Relaxed structures: C2 BaTi2O5(10-1) on Pm-3m SrTiO3(110)

1 cell of BaTi2O5(10-1) on 3 of SrTiO3(110), with [010] along [001]; the film is strained by −0.4% and −4.7% in the plane and +2.1% along its normal. The learned potential PET-MAD placed the film on the substrate, for up to three pairs of terminations. DFT then relaxed up to 6 Å on each side of the interface, with the rest of the substrate held and the rest of the film rigid, and the same atoms of each slab alone.

The interface (15 Ba, 138 O, 21 Sr and 51 Ti atoms), relaxed in r2SCAN+rVV10:
225
Lattice="3.902 0 0 0 16.5547 0 0 0 56" pbc="T T F"
O 1.954 4.438 6.944
O 1.954 9.956 6.944
O 1.954 15.475 6.944
O 0.002 2.602 7.849
O 0.002 8.12 7.849
O 0.002 13.638 7.849
Sr 0.001 0.075 8.026
Ti 1.952 3.034 7.972
Sr 0.001 5.593 8.026
Ti 1.952 8.552 7.972
Sr 0.001 11.111 8.026
Ti 1.952 14.07 7.972
O 1.952 1.203 9.263
O 1.952 6.721 9.263
O 1.952 12.239 9.263
O 1.95 3.964 9.523
O 1.95 9.482 9.523
O 1.95 15.001 9.523
Ti 1.953 0.065 10.75
Ti 1.953 5.583 10.75
Ti 1.953 11.102 10.75
Sr 0.001 2.793 10.796
O 0 5.502 10.758
Sr 0.001 8.312 10.796
O 0 11.02 10.758
Sr 0.001 13.83 10.796
O 0 16.538 10.758
O 1.951 1.38 12.143
O 1.951 4.139 12.143
O 1.951 6.898 12.143
O 1.951 9.657 12.143
O 1.951 12.416 12.143
O 1.951 15.175 12.143
Sr 0 0 13.522
O 0 2.759 13.522
Ti 1.951 2.759 13.522
Sr 0 5.518 13.522
O 0 8.277 13.522
Ti 1.951 8.277 13.522
Sr 0 11.037 13.522
O 0 13.796 13.522
Ti 1.951 13.796 13.522
O 1.951 1.38 14.902
O 1.951 4.139 14.902
O 1.951 6.898 14.902
O 1.951 9.657 14.902
O 1.951 12.416 14.902
O 1.951 15.175 14.902
O 0 0 16.281
Ti 1.951 0 16.281
Sr 0 2.759 16.281
O 0 5.518 16.281
Ti 1.951 5.518 16.281
Sr 0 8.277 16.281
O 0 11.037 16.281
Ti 1.951 11.037 16.281
Sr 0 13.796 16.281
O 1.951 1.38 17.661
O 1.951 4.139 17.661
O 1.951 6.898 17.661
O 1.951 9.657 17.661
O 1.951 12.416 17.661
O 1.951 15.175 17.661
Sr 0 0 19.04
O 0 2.759 19.04
Ti 1.951 2.759 19.04
Sr 0 5.518 19.04
O 0 8.277 19.04
Ti 1.951 8.277 19.04
Sr 0 11.037 19.04
O 0 13.796 19.04
Ti 1.951 13.796 19.04
O 1.95 9.729 20.349
O 1.952 4.132 20.352
O 1.953 6.929 20.442
O 1.959 15.172 20.412
O 1.954 1.374 20.464
O 1.949 12.466 20.503
Sr 3.886 2.786 21.729
O 0.002 5.486 21.747
Ti 1.919 0.023 21.775
Ti 1.944 5.543 21.81
Sr 0.001 8.248 21.757
O 3.9 11.053 21.844
Sr 3.898 13.762 21.761
O 0.01 16.486 21.792
Ti 1.96 11.018 21.851
O 1.961 4.005 23.022
O 1.951 9.438 22.953
O 1.958 15.044 23.167
O 1.965 1.177 23.268
O 1.953 6.706 23.252
O 1.953 12.281 23.415
O 0.013 2.705 24.322
Sr 3.882 5.297 24.444
Ti 1.889 2.736 24.464
Ti 1.947 13.945 24.544
Ti 1.956 8.427 24.577
O 0.006 8.039 24.665
Sr 0.006 11.107 24.747
Sr 3.88 0.125 24.751
O 0.003 13.648 24.783
O 1.958 9.885 25.519
O 1.951 4.178 25.724
O 1.977 1.582 26.017
O 1.955 15.162 25.98
O 1.961 7.264 26.2
Ti 0.008 7.489 26.639
O 0.017 0.109 27.321
O 0.026 11.561 27.276
Ti 2.038 3.266 27.381
Ti 1.896 0.296 27.514
O 0.002 3.377 27.604
O 0.012 6.139 27.716
Ba 3.887 14.072 27.796
O 0.016 8.789 27.853
O 1.939 1.748 28.594
Ti 0.031 10.482 28.593
O 1.97 4.553 28.83
O 1.978 10.355 29.092
O 1.966 15.708 29.07
Ti 0.021 4.543 29.231
Ba 1.954 7.49 29.322
O 1.965 13.089 29.351
Ba 3.88 0.921 30.332
O 0.009 3.425 30.548
O 0.029 5.98 30.519
O 0.03 11.356 30.471
Ti 1.995 11.76 30.546
Ti 1.837 14.572 30.671
O 0.037 14.652 30.66
O 0.017 8.663 30.772
O 1.966 12.991 31.929
O 1.983 7.072 32.044
Ti 3.802 7.115 32.047
O 1.956 1.698 32.054
Ti 0.043 9.902 32.092
O 1.981 10.31 32.132
O 1.988 15.668 32.236
Ba 1.936 4.275 32.299
O 0.014 8.627 33.331
Ti 1.971 0.595 33.36
O 0.025 11.437 33.491
O 0.024 5.99 33.621
Ba 0.005 14.268 33.621
O 0.024 0.542 33.751
O 0.017 3.349 33.909
Ti 1.975 11.382 33.882
Ba 1.936 7.702 34.944
O 1.988 12.862 35.011
O 1.979 1.669 35.109
Ti 0.038 2.075 35.151
O 1.987 4.909 35.216
Ti 3.807 4.862 35.197
O 1.96 10.278 35.187
O 1.965 15.537 35.264
O 0.017 3.281 36.522
Ti 1.993 0.185 36.639
O 0.005 8.536 36.601
O 0.035 13.906 36.573
Ti 1.851 13.952 36.594
O 0.03 0.593 36.679
O 0.037 5.951 36.782
Ba 3.887 11.113 36.846
Ti 0.02 7.432 37.907
O 1.965 15.464 37.878
O 1.976 1.72 38.037
Ba 1.956 4.551 38.168
O 1.975 12.827 38.168
O 1.975 7.379 38.297
Ti 0.024 1.665 38.429
O 1.968 10.187 38.456
Ba 3.887 14.539 39.491
O 0.037 3.145 39.558
O 0.009 0.561 39.734
O 0.029 8.506 39.656
Ti 1.989 8.912 39.698
Ti 1.856 11.699 39.743
O 0.014 5.82 39.811
O 0.036 11.746 39.763
O 1.986 4.189 41.12
Ti 3.802 4.235 41.141
O 1.968 10.118 41.069
O 1.956 15.373 41.148
Ti 0.043 7.022 41.186
O 1.981 7.431 41.225
O 1.988 12.788 41.329
Ba 1.936 1.395 41.393
O 0.014 5.747 42.425
Ti 1.971 14.27 42.454
O 0.025 8.557 42.584
O 0.024 3.11 42.715
Ba 0.005 11.388 42.715
O 0.024 14.216 42.844
O 0.017 0.469 43.003
Ti 1.975 8.502 42.976
Ba 1.938 4.836 43.973
O 1.98 10.021 43.965
O 1.98 15.362 44.206
Ti 3.792 1.919 44.262
O 1.995 2.102 44.327
O 1.966 7.399 44.315
O 1.969 12.715 44.329
Ti 0.047 15.683 44.259
O 0.02 0.445 45.515
O 0.025 10.995 45.554
Ti 1.877 11.024 45.602
O 0.01 5.664 45.847
Ti 1.996 13.875 45.768
O 0.029 14.297 45.792
O 0.036 3.036 45.99
Ba 3.895 8.234 46.109
O 1.962 12.494 46.937
Ti 0.02 4.458 47.029
O 1.965 9.86 47.022
Ba 1.966 1.269 47.237
O 1.978 15.217 47.229
O 1.973 4.343 47.557
Ti 0.028 15.132 47.85
O 1.97 7.135 48.032
Ba 3.893 11.534 48.304
O 0.024 0.233 48.485
Ti 1.97 5.694 48.843
O 0.029 13.839 48.986
O 0.021 5.329 49.068

The strained slab of C2 BaTi2O5(10-1) alone (15 Ba, 75 O and 30 Ti atoms), relaxed in r2SCAN+rVV10:
120
Lattice="3.902 0 0 0 16.5547 0 0 0 38.4" pbc="T T F"
O 1.94 7.318 7.69
O 1.997 1.8 7.927
Ti 0.025 7.329 8.127
O 0.09 16.485 8.831
O 0.027 11.55 9.014
Ti 1.869 0.375 9.115
Ti 1.964 3.103 9.175
O 0.01 3.436 9.222
O 0.015 8.751 9.285
O 0.009 6.156 9.383
Ba 0.007 13.98 9.598
Ti 0.027 10.364 10.193
O 1.906 1.723 10.386
O 1.965 4.56 10.553
O 2 15.668 10.656
O 1.977 10.292 10.752
Ti 0.01 4.558 10.906
Ba 1.958 7.471 10.869
O 1.972 13.063 10.996
Ba 3.878 0.865 12.071
O 0.03 11.33 12.11
O 0.001 3.388 12.189
O 0.033 5.973 12.176
Ti 1.995 11.682 12.16
Ti 1.871 14.523 12.329
O 0.05 14.627 12.296
O 0.019 8.661 12.4
O 1.975 12.979 13.547
O 1.956 1.692 13.69
O 1.986 7.067 13.687
Ti 3.802 7.109 13.684
Ti 0.042 9.896 13.728
O 1.981 10.304 13.768
Ba 1.936 4.269 13.935
O 1.988 15.662 13.872
Ti 1.97 0.589 14.996
O 0.014 8.621 14.967
O 0.025 11.431 15.127
O 0.024 5.983 15.257
Ba 0.004 14.262 15.258
O 0.024 0.535 15.387
O 0.016 3.343 15.545
Ti 1.975 11.376 15.518
Ba 1.936 7.696 16.581
O 1.988 12.856 16.647
O 1.979 1.662 16.745
Ti 0.038 2.068 16.787
Ti 3.806 4.855 16.833
O 1.959 10.272 16.823
O 1.987 4.902 16.852
O 1.965 15.531 16.901
O 0.016 3.274 18.158
O 0.005 8.529 18.237
O 0.035 13.9 18.209
Ti 1.851 13.946 18.23
Ti 1.993 0.178 18.275
O 0.03 0.587 18.315
O 0.037 5.944 18.419
Ba 3.887 11.106 18.482
Ti 0.019 7.426 19.543
O 1.965 15.458 19.514
O 1.976 1.713 19.674
Ba 1.956 4.544 19.805
O 1.975 12.821 19.804
O 1.975 7.373 19.934
Ti 0.024 1.659 20.065
O 1.967 10.18 20.092
Ba 3.887 14.533 21.127
O 0.037 3.139 21.194
O 0.028 8.5 21.292
Ti 1.989 8.906 21.334
O 0.008 0.555 21.37
O 0.014 5.814 21.448
O 0.036 11.74 21.399
Ti 1.855 11.693 21.38
O 1.967 10.112 22.705
O 1.985 4.183 22.756
Ti 3.802 4.229 22.777
Ti 0.042 7.016 22.822
O 1.956 15.367 22.784
O 1.981 7.424 22.862
Ba 1.936 1.389 23.029
O 1.988 12.782 22.965
O 0.014 5.741 24.061
Ti 1.97 14.264 24.09
O 0.025 8.551 24.221
O 0.024 3.103 24.351
Ba 0.004 11.382 24.352
O 0.024 14.21 24.481
O 0.016 0.463 24.639
Ti 1.975 8.496 24.612
Ba 1.938 4.83 25.609
O 1.98 10.015 25.601
O 1.98 15.356 25.842
Ti 3.792 1.913 25.898
Ti 0.047 15.677 25.895
O 1.994 2.095 25.963
O 1.966 7.392 25.951
O 1.969 12.709 25.965
O 0.02 0.439 27.152
O 0.024 10.989 27.19
Ti 1.877 11.017 27.238
Ti 1.996 13.869 27.404
O 0.029 14.291 27.428
O 0.01 5.658 27.483
O 0.035 3.03 27.627
Ba 3.894 8.228 27.745
O 1.962 12.488 28.573
Ti 0.019 4.452 28.666
O 1.965 9.854 28.658
Ba 1.966 1.263 28.874
O 1.977 15.21 28.866
O 1.973 4.337 29.193
Ti 0.028 15.126 29.486
O 1.97 7.128 29.668
Ba 3.892 11.527 29.941
O 0.023 0.226 30.121
Ti 1.97 5.687 30.479
O 0.029 13.832 30.623
O 0.02 5.323 30.704

The interface (15 Ba, 138 O, 21 Sr and 51 Ti atoms), relaxed in r2SCAN+rVV10:
225
Lattice="3.902 0 0 0 16.5547 0 0 0 56" pbc="T T F"
O 1.954 4.438 6.515
O 1.954 9.956 6.515
O 1.954 15.475 6.515
O 0.002 2.602 7.421
O 0.002 8.12 7.421
O 0.002 13.638 7.421
Ti 1.952 3.034 7.544
Ti 1.952 8.552 7.544
Ti 1.952 14.07 7.544
Sr 0.001 0.075 7.597
Sr 0.001 5.593 7.597
Sr 0.001 11.111 7.597
O 1.952 1.203 8.834
O 1.952 6.721 8.834
O 1.952 12.239 8.834
O 1.95 3.964 9.094
O 1.95 9.482 9.094
O 1.95 15.001 9.094
Ti 1.953 0.065 10.321
O 0 5.502 10.329
Ti 1.953 5.583 10.321
O 0 11.02 10.329
Ti 1.953 11.102 10.321
O 0 16.538 10.329
Sr 0.001 2.793 10.367
Sr 0.001 8.312 10.367
Sr 0.001 13.83 10.367
O 1.951 1.38 11.714
O 1.951 4.139 11.714
O 1.951 6.898 11.714
O 1.951 9.657 11.714
O 1.951 12.416 11.714
O 1.951 15.175 11.714
Sr 0 0 13.094
O 0 2.759 13.094
Ti 1.951 2.759 13.094
Sr 0 5.518 13.094
O 0 8.277 13.094
Ti 1.951 8.277 13.094
Sr 0 11.037 13.094
O 0 13.796 13.094
Ti 1.951 13.796 13.094
O 1.951 1.38 14.473
O 1.951 4.139 14.473
O 1.951 6.898 14.473
O 1.951 9.657 14.473
O 1.951 12.416 14.473
O 1.951 15.175 14.473
O 0 0 15.853
Ti 1.951 0 15.853
Sr 0 2.759 15.853
O 0 5.518 15.853
Ti 1.951 5.518 15.853
Sr 0 8.277 15.853
O 0 11.037 15.853
Ti 1.951 11.037 15.853
Sr 0 13.796 15.853
O 1.951 1.38 17.232
O 1.951 4.139 17.232
O 1.951 6.898 17.232
O 1.951 9.657 17.232
O 1.951 12.416 17.232
O 1.951 15.175 17.232
Sr 0 0 18.612
O 0 2.759 18.612
Ti 1.951 2.759 18.612
Sr 0 5.518 18.612
O 0 8.277 18.612
Ti 1.951 8.277 18.612
Sr 0 11.037 18.612
O 0 13.796 18.612
Ti 1.951 13.796 18.612
O 1.951 4.203 19.928
O 1.951 15.178 19.909
O 1.953 1.422 20.032
O 1.955 9.659 19.974
O 1.953 12.414 20.041
O 1.95 6.95 20.081
Sr 3.901 2.745 21.331
Sr 3.9 8.248 21.344
Sr 3.891 13.828 21.293
O 0.002 16.527 21.304
Ti 1.945 0.017 21.371
Ti 1.954 5.528 21.417
O 3.901 5.526 21.389
O 0.006 10.97 21.368
Ti 1.934 11.06 21.352
O 1.949 3.912 22.538
O 1.966 15.007 22.542
O 1.954 9.495 22.708
O 1.947 1.091 22.882
O 1.962 12.205 22.855
O 1.954 6.724 22.978
O 0.018 13.765 23.886
Ti 1.877 13.813 24.003
Sr 3.887 16.447 24.022
O 3.9 2.476 24.107
Ti 1.95 2.884 24.065
Ti 1.947 8.406 24.099
O 0.004 8.109 24.32
Sr 3.881 11.174 24.305
Sr 0.001 5.456 24.367
O 1.953 4.199 25.162
O 1.952 15.292 25.268
O 1.96 9.661 25.504
O 1.99 12.681 25.589
O 0.019 5.96 26.717
O 0.029 11.134 26.856
Ti 2.039 14.274 26.884
Ti 1.897 11.287 27.07
O 0.015 14.529 27.103
Ba 3.895 8.448 27.294
O 0.019 3.089 27.356
Ti 0.025 4.73 27.962
O 1.948 12.796 28.129
O 1.978 15.646 28.333
O 1.975 4.726 28.566
O 1.972 10.149 28.568
Ba 1.964 2.005 28.653
O 1.969 7.493 28.821
Ti 0.027 15.465 28.854
O 0.035 0.428 29.886
Ti 1.999 6.091 29.945
Ba 3.886 11.817 29.863
O 0.028 5.71 29.955
O 0.04 9.049 30.146
O 0.011 14.348 30.132
Ti 1.847 8.901 30.19
O 0.022 3.046 30.272
O 1.963 7.379 31.383
O 1.992 1.425 31.5
Ti 3.802 1.527 31.532
Ti 0.041 4.329 31.555
O 1.981 4.721 31.584
O 1.96 12.674 31.551
O 1.988 10.051 31.736
Ba 1.942 15.226 31.819
O 0.014 3.016 32.804
Ti 1.971 11.539 32.833
O 0.025 5.826 32.963
O 0.024 0.379 33.094
Ba 0.005 8.657 33.094
O 0.024 11.485 33.223
Ti 1.975 5.771 33.355
O 0.017 14.293 33.382
Ba 1.936 2.091 34.417
O 1.988 7.251 34.484
O 1.979 12.612 34.582
Ti 0.038 13.018 34.624
O 1.96 4.668 34.66
O 1.965 9.926 34.737
Ti 3.807 15.805 34.669
O 1.987 15.853 34.689
O 0.035 8.296 36.046
O 0.017 14.224 35.995
O 0.005 2.925 36.074
Ti 1.851 8.341 36.067
Ti 1.993 11.128 36.112
O 0.03 11.537 36.151
O 0.037 0.34 36.255
Ba 3.887 5.502 36.319
Ti 0.02 1.822 37.38
O 1.965 9.853 37.351
O 1.976 12.663 37.51
O 1.975 7.216 37.64
Ba 1.956 15.494 37.641
O 1.975 1.768 37.77
O 1.967 4.576 37.929
Ti 0.024 12.608 37.902
Ba 3.887 8.928 38.964
O 0.037 14.089 39.031
O 0.028 2.895 39.129
Ti 1.989 3.301 39.17
O 0.036 6.135 39.236
Ti 1.855 6.088 39.216
O 0.009 11.505 39.207
O 0.014 0.209 39.284
O 1.968 4.507 40.541
O 1.956 9.762 40.621
O 1.986 15.133 40.593
Ti 3.802 15.179 40.614
Ti 0.042 1.411 40.659
O 1.981 1.82 40.698
O 1.988 7.177 40.802
Ba 1.936 12.339 40.866
O 0.014 0.136 41.898
Ti 1.971 8.659 41.927
O 0.025 2.946 42.057
Ba 0.005 5.777 42.188
O 0.024 14.053 42.187
O 0.024 8.605 42.317
Ti 1.975 2.891 42.449
O 0.017 11.413 42.476
Ba 1.929 15.737 43.483
O 2.002 4.356 43.585
O 1.953 1.748 43.718
O 1.984 9.712 43.693
Ti 0.049 10.123 43.726
Ti 3.786 12.909 43.762
O 1.987 12.992 43.762
O 1.968 7.036 43.891
O 0.019 11.391 45.008
Ti 1.866 5.571 45.095
O 3.894 0.125 45.203
O 0.057 5.401 45.169
Ba 3.865 2.668 45.35
Ti 2.014 8.401 45.333
O 0.032 8.71 45.307
O 0.034 14.036 45.349
Ti 0.008 15.513 46.443
O 1.981 6.969 46.452
O 1.979 9.728 46.688
Ba 1.962 12.449 46.694
O 2.012 4.328 46.828
O 1.969 15.331 46.92
O 1.888 1.68 47.047
Ti 0.03 9.73 47.33
Ba 0.016 6.14 47.905
O 0.022 11.381 47.942
O 0.015 16.424 48.241
Ti 1.959 0.338 48.293
Ti 1.842 3.097 48.277
O 0.037 8.513 48.526
O 0.1 3.521 48.629
O 2.009 1.612 49.508

The strained slab of C2 BaTi2O5(10-1) alone (15 Ba, 75 O and 30 Ti atoms), relaxed in r2SCAN+rVV10:
120
Lattice="3.902 0 0 0 16.5547 0 0 0 38.4" pbc="T T F"
O 2.013 12.826 7.327
O 0.104 10.935 8.227
O 0.025 5.929 8.324
Ti 1.958 14.103 8.54
Ti 1.851 11.351 8.555
O 0.012 14.576 8.592
O 0.018 3.067 8.895
Ba 0.017 8.322 8.932
Ti 0.025 4.713 9.521
O 1.885 12.763 9.791
O 1.966 15.666 9.906
O 2.012 10.124 10.019
Ba 1.96 1.987 10.142
O 1.975 4.715 10.156
O 1.981 7.481 10.381
Ti 0.008 15.491 10.389
O 0.03 0.419 11.475
O 0.029 5.733 11.533
Ti 2.004 6.049 11.504
Ba 3.87 11.776 11.493
O 3.895 14.328 11.632
Ti 1.875 8.879 11.744
O 0.055 9.043 11.671
O 0.018 3.057 11.827
O 1.969 7.408 12.94
O 1.987 1.445 13.067
Ti 3.792 1.537 13.081
Ti 0.042 4.327 13.114
O 1.981 4.739 13.143
O 1.953 12.694 13.119
O 1.996 10.087 13.255
Ba 1.931 15.252 13.346
O 0.013 3.03 14.363
Ti 1.969 11.552 14.392
O 0.024 5.839 14.522
O 0.023 0.392 14.652
Ba 0.003 8.671 14.653
O 0.023 11.499 14.782
Ti 1.973 5.785 14.914
O 0.015 14.306 14.941
Ba 1.935 2.104 15.976
O 1.987 7.265 16.043
O 1.978 12.626 16.141
O 1.958 4.681 16.219
Ti 0.037 13.032 16.182
Ti 3.805 15.819 16.228
O 1.986 15.866 16.248
O 1.964 9.94 16.296
O 0.004 2.938 17.633
O 0.033 8.309 17.605
Ti 1.849 8.355 17.626
O 0.015 14.238 17.553
Ti 1.992 11.142 17.671
O 0.029 11.55 17.71
O 0.035 0.353 17.814
Ba 3.885 5.515 17.878
Ti 0.018 1.835 18.939
O 1.964 9.867 18.91
O 1.975 12.677 19.069
O 1.974 7.229 19.199
Ba 1.954 15.508 19.2
O 1.974 1.782 19.329
O 1.966 4.589 19.488
Ti 0.022 12.622 19.461
Ba 3.886 8.942 20.523
O 0.036 14.102 20.59
O 0.027 2.909 20.688
Ti 1.988 3.314 20.729
O 0.013 0.223 20.843
O 0.035 6.149 20.794
Ti 1.854 6.102 20.775
O 0.007 11.518 20.766
O 1.966 4.521 22.1
Ti 0.041 1.425 22.218
O 1.955 9.775 22.179
O 1.984 15.146 22.152
Ti 3.8 15.192 22.173
O 1.979 1.833 22.257
O 1.986 7.191 22.361
Ba 1.934 12.353 22.425
O 0.013 0.15 23.456
Ti 1.969 8.672 23.485
O 0.024 2.959 23.616
Ba 0.003 5.791 23.747
O 0.023 14.067 23.746
O 0.023 8.619 23.876
Ti 1.973 2.905 24.008
O 0.015 11.427 24.035
Ba 1.928 15.75 25.042
O 2.001 4.37 25.144
O 1.952 1.762 25.277
O 1.982 9.726 25.252
Ti 0.047 10.137 25.285
Ti 3.784 12.922 25.321
O 1.986 13.006 25.321
O 1.967 7.05 25.45
O 0.018 11.405 26.567
O 0.056 5.415 26.728
Ti 1.864 5.585 26.654
O 3.893 0.138 26.762
Ba 3.863 2.681 26.908
Ti 2.013 8.414 26.892
O 0.031 8.723 26.866
O 0.033 14.049 26.908
O 1.979 6.982 28.011
Ti 0.007 15.527 28.002
O 1.978 9.741 28.246
Ba 1.961 12.463 28.252
O 2.01 4.342 28.387
O 1.968 15.344 28.479
O 1.886 1.694 28.606
Ti 0.029 9.743 28.889
Ba 0.015 6.154 29.464
O 0.021 11.394 29.501
Ti 1.84 3.11 29.836
O 0.014 16.437 29.8
Ti 1.957 0.351 29.852
O 0.035 8.526 30.085
O 0.099 3.534 30.187
O 2.007 1.625 31.067

The interface (15 Ba, 138 O, 21 Sr and 51 Ti atoms), relaxed in r2SCAN+rVV10:
225
Lattice="3.902 0 0 0 16.5547 0 0 0 57.6" pbc="T T F"
O 1.954 4.438 7.184
O 1.954 9.956 7.184
O 1.954 15.475 7.184
O 0.002 2.602 8.089
O 0.002 8.12 8.089
O 0.002 13.638 8.089
Ti 1.952 3.034 8.212
Ti 1.952 8.552 8.212
Ti 1.952 14.07 8.212
Sr 0.001 0.075 8.266
Sr 0.001 5.593 8.266
Sr 0.001 11.111 8.266
O 1.952 1.203 9.503
O 1.952 6.721 9.503
O 1.952 12.239 9.503
O 1.95 3.964 9.763
O 1.95 9.482 9.763
O 1.95 15.001 9.763
Ti 1.953 0.065 10.99
Sr 0.001 2.793 11.036
O 0 5.502 10.998
Ti 1.953 5.583 10.99
Sr 0.001 8.312 11.036
O 0 11.02 10.998
Ti 1.953 11.102 10.99
Sr 0.001 13.83 11.036
O 0 16.538 10.998
O 1.951 1.38 12.383
O 1.951 4.139 12.383
O 1.951 6.898 12.383
O 1.951 9.657 12.383
O 1.951 12.416 12.383
O 1.951 15.175 12.383
Sr 0 0 13.762
O 0 2.759 13.762
Ti 1.951 2.759 13.762
Sr 0 5.518 13.762
O 0 8.277 13.762
Ti 1.951 8.277 13.762
Sr 0 11.037 13.762
O 0 13.796 13.762
Ti 1.951 13.796 13.762
O 1.951 1.38 15.142
O 1.951 4.139 15.142
O 1.951 6.898 15.142
O 1.951 9.657 15.142
O 1.951 12.416 15.142
O 1.951 15.175 15.142
O 0 0 16.521
Ti 1.951 0 16.521
Sr 0 2.759 16.521
O 0 5.518 16.521
Ti 1.951 5.518 16.521
Sr 0 8.277 16.521
O 0 11.037 16.521
Ti 1.951 11.037 16.521
Sr 0 13.796 16.521
O 1.951 1.38 17.901
O 1.951 4.139 17.901
O 1.951 6.898 17.901
O 1.951 9.657 17.901
O 1.951 12.416 17.901
O 1.951 15.175 17.901
Sr 0 0 19.28
O 0 2.759 19.28
Ti 1.951 2.759 19.28
Sr 0 5.518 19.28
O 0 8.277 19.28
Ti 1.951 8.277 19.28
Sr 0 11.037 19.28
O 0 13.796 19.28
Ti 1.951 13.796 19.28
O 1.951 4.152 20.578
O 1.952 9.733 20.588
O 1.951 15.176 20.591
O 1.951 1.385 20.732
O 1.951 12.45 20.729
O 1.951 6.985 20.769
Sr 3.901 13.814 21.914
Ti 1.95 0.044 22.042
Sr 3.901 2.831 21.957
O 0 5.515 21.994
Sr 3.901 8.181 22.048
O 0.001 11.021 22.03
Ti 1.948 11.028 21.98
O 0 16.456 22.029
Ti 1.952 5.56 22.187
O 1.951 3.869 23.17
O 1.951 9.469 23.249
O 1.95 14.87 23.21
O 1.952 1.042 23.593
O 1.952 12.166 23.592
O 1.951 6.648 23.685
Sr 0 10.982 24.632
Ti 1.948 13.84 24.639
Ti 1.952 2.903 24.7
O 0 8.26 24.74
O 0 2.482 24.802
Ti 1.948 8.473 24.773
Sr 0.001 16.535 24.83
O 0.002 13.55 24.851
Sr 0.001 5.561 25.671
O 1.953 15.314 25.795
O 1.952 4.161 25.877
O 1.95 9.866 25.928
O 0.009 7.232 27.446
O 0.003 16.13 27.593
Ti 1.953 15.581 27.689
O 0.006 4.568 28.01
Ba 3.89 9.782 28.165
O 1.95 14.124 28.517
Ti 0.011 6.134 28.826
O 1.956 0.479 29.012
Ba 1.95 3.395 29.316
O 1.962 6.069 29.329
O 1.958 11.444 29.441
Ti 0.002 0.339 29.499
O 1.953 8.807 29.55
Ba 3.892 13.137 30.337
O 0.019 1.808 30.532
O 0.014 7.071 30.724
O 3.898 15.692 30.7
Ti 1.973 7.495 30.783
O 0.005 4.38 30.947
O 0.013 10.32 30.918
Ti 1.89 10.337 30.876
O 1.981 2.717 32.175
Ti 3.783 2.85 32.236
O 1.961 8.633 32.191
O 1.954 13.938 32.183
Ti 0.029 5.65 32.263
O 1.966 5.987 32.295
O 1.965 11.318 32.516
Ba 1.927 16.485 32.505
O 0.003 4.321 33.493
Ti 1.959 12.844 33.522
O 0.014 7.131 33.653
O 0.013 1.684 33.783
Ba 3.895 9.962 33.784
O 0.013 12.79 33.913
Ti 1.963 7.076 34.044
O 0.005 15.598 34.071
Ba 1.925 3.396 35.107
O 1.977 8.556 35.173
O 1.948 5.973 35.35
O 1.968 13.917 35.272
Ti 0.027 14.323 35.313
O 1.976 0.603 35.378
Ti 3.795 0.556 35.359
O 1.954 11.232 35.427
O 0.023 9.601 36.735
O 0.005 15.529 36.684
O 3.896 4.23 36.763
Ti 1.839 9.646 36.757
Ti 1.982 12.434 36.801
O 0.019 12.842 36.841
O 0.025 1.645 36.945
Ba 3.876 6.807 37.008
O 1.954 11.159 38.04
Ti 0.008 3.127 38.069
O 1.965 13.968 38.2
Ba 1.944 0.245 38.331
O 1.964 8.521 38.33
O 1.964 3.073 38.46
O 1.956 5.881 38.618
Ti 0.012 13.914 38.591
Ba 3.876 10.233 39.654
O 0.026 15.394 39.72
O 0.017 4.2 39.819
Ti 1.978 4.606 39.86
O 0.025 7.44 39.925
Ti 1.844 7.393 39.906
O 3.899 12.81 39.897
O 0.003 1.514 39.974
O 1.956 5.812 41.231
Ti 0.031 2.716 41.348
O 1.945 11.067 41.31
O 1.974 16.438 41.282
Ti 3.791 16.484 41.303
O 1.97 3.125 41.388
O 1.976 8.482 41.492
Ba 1.925 13.644 41.555
O 0.003 1.441 42.587
Ti 1.959 9.964 42.616
O 0.014 4.251 42.747
Ba 3.895 7.082 42.878
O 0.013 15.358 42.877
O 0.013 9.911 43.007
Ti 1.963 4.196 43.138
O 0.005 12.718 43.165
Ba 1.925 0.516 44.2
O 1.977 5.676 44.267
O 1.948 3.093 44.443
O 1.968 11.038 44.365
Ti 0.027 11.444 44.407
O 1.954 8.352 44.521
Ti 3.795 14.231 44.453
O 1.976 14.278 44.472
O 0.007 12.677 45.731
O 0.033 6.717 45.827
Ti 1.845 6.797 45.801
O 3.891 1.392 45.948
Ti 1.987 9.635 45.925
O 0.017 9.99 46.001
O 0.027 15.368 45.956
Ba 3.863 3.909 46.071
O 1.955 8.274 47.106
Ti 0.001 0.225 47.232
Ba 1.942 13.855 47.251
O 1.967 11.029 47.365
O 1.981 5.67 47.457
O 1.955 0.218 47.582
O 1.896 3.052 47.75
Ti 0.018 10.953 47.925
Ba 3.889 7.366 48.506
O 0.004 15.17 48.737
O 0.014 12.564 48.836
O 0.001 1.346 48.92
Ti 1.954 1.672 48.957
Ti 1.846 4.402 49.021
O 0.019 9.775 49.113
O 0.072 4.867 49.309
Ti 3.882 13.988 49.985
O 1.977 2.99 50.205
O 2 14.006 50.438
